Relaxed structures: Pa-3 MgSe2(100) on Pa-3 ZnSe2(100)

1 cell of MgSe2(100) on 1 of ZnSe2(100), with [010] along [010]; the film is strained by −2.5% and −2.5% in the plane and +1.8% along its normal. The learned potential PET-MAD placed the film on the substrate, for up to three pairs of terminations. DFT then relaxed up to 6 Å on each side of the interface, with the rest of the substrate held and the rest of the film rigid, and the same atoms of each slab alone.

The interface (12 Mg, 56 Se and 16 Zn atoms), relaxed in r2SCAN+rVV10:
84
Lattice="6.2798 0 0 0 6.2798 0 0 0 57.6" pbc="T T F"
Se 5.584 0.822 7.296
Se 3.84 3.956 7.293
Zn 3.36 0.041 8.258
Zn 6.068 3.19 8.263
Se 2.442 2.524 8.582
Se 0.701 5.669 8.585
Se 5.577 2.444 10.573
Se 3.848 5.583 10.573
Zn 3.076 3.109 11.09
Zn 0.075 6.248 11.092
Se 2.453 0.691 11.874
Se 0.694 3.829 11.876
Se 5.596 0.683 13.63
Se 3.823 3.823 13.63
Zn 3.14 0 14.313
Zn 0 3.14 14.313
Se 2.457 2.457 14.996
Se 0.683 5.596 14.996
Se 5.596 2.457 16.769
Se 3.823 5.596 16.769
Zn 0 0 17.453
Zn 3.14 3.14 17.453
Se 2.457 0.683 18.136
Se 0.683 3.823 18.136
Se 5.596 0.683 19.909
Se 3.823 3.823 19.909
Zn 3.14 0 20.593
Zn 0 3.14 20.593
Se 2.457 2.457 21.276
Se 0.683 5.596 21.276
Se 5.596 2.457 23.049
Se 3.823 5.596 23.049
Zn 0 0 23.733
Zn 3.14 3.14 23.733
Se 2.457 0.683 24.416
Se 0.683 3.823 24.416
Se 5.592 0.687 26.174
Se 3.822 3.825 26.175
Zn 6.276 3.14 26.855
Zn 3.14 6.279 26.856
Se 2.454 2.459 27.533
Se 0.679 5.601 27.532
Se 5.587 2.46 29.308
Se 3.825 5.602 29.31
Zn 0.008 0.003 29.969
Zn 3.126 3.145 29.969
Se 2.443 0.697 30.648
Se 0.689 3.835 30.647
Se 5.613 0.669 32.452
Se 3.796 3.809 32.453
Mg 3.131 0.004 33.173
Mg 6.277 3.144 33.173
Se 2.47 2.474 33.888
Se 0.658 5.614 33.888
Se 5.603 2.474 35.735
Se 3.803 5.614 35.735
Mg 6.273 0.007 36.44
Mg 3.133 3.147 36.439
Se 2.465 0.678 37.152
Se 0.661 3.817 37.153
Se 5.599 0.676 39.011
Se 3.805 3.823 39.008
Mg 3.131 0.006 39.719
Mg 6.274 3.144 39.722
Se 2.463 2.474 40.422
Se 0.666 5.614 40.427
Se 5.599 2.474 42.291
Se 3.808 5.617 42.287
Mg 6.275 0.009 42.995
Mg 3.129 3.15 42.992
Se 2.462 0.679 43.704
Se 0.661 3.822 43.705
Se 5.599 0.676 45.568
Se 3.805 3.823 45.566
Mg 6.238 3.126 46.32
Mg 3.164 6.268 46.323
Se 2.438 2.457 46.927
Se 0.683 5.593 46.935
Se 5.597 2.534 48.951
Se 3.798 5.674 48.952
Mg 0.112 0.018 49.391
Mg 3.006 3.159 49.386
Se 2.468 0.78 50.364
Se 0.649 3.914 50.364

The strained slab of Pa-3 MgSe2(100) alone (12 Mg and 24 Se atoms), relaxed in r2SCAN+rVV10:
36
Lattice="6.2798 0 0 0 6.2798 0 0 0 32" pbc="T T F"
Se 5.609 0.805 7.011
Se 3.797 3.941 7.006
Mg 3.255 0.045 7.981
Mg 6.148 3.19 7.982
Se 2.461 2.558 8.416
Se 0.665 5.702 8.421
Se 5.587 2.48 10.441
Se 3.821 5.615 10.439
Mg 0.027 0.009 11.05
Mg 3.096 3.146 11.042
Se 2.46 0.699 11.816
Se 0.669 3.84 11.819
Se 5.595 0.681 13.641
Se 3.801 3.828 13.638
Mg 3.127 0.011 14.349
Mg 6.269 3.149 14.352
Se 2.459 2.479 15.052
Se 0.662 5.619 15.056
Se 5.595 2.479 16.92
Se 3.804 5.623 16.917
Mg 6.271 0.014 17.625
Mg 3.124 3.155 17.622
Se 2.458 0.684 18.334
Se 0.657 3.828 18.335
Se 5.595 0.681 20.198
Se 3.801 3.828 20.195
Mg 6.234 3.131 20.95
Mg 3.16 6.273 20.953
Se 2.434 2.463 21.556
Se 0.679 5.598 21.564
Se 5.593 2.539 23.581
Se 3.794 5.68 23.582
Mg 0.108 0.023 24.02
Mg 3.002 3.165 24.015
Se 2.464 0.785 24.994
Se 0.645 3.919 24.994
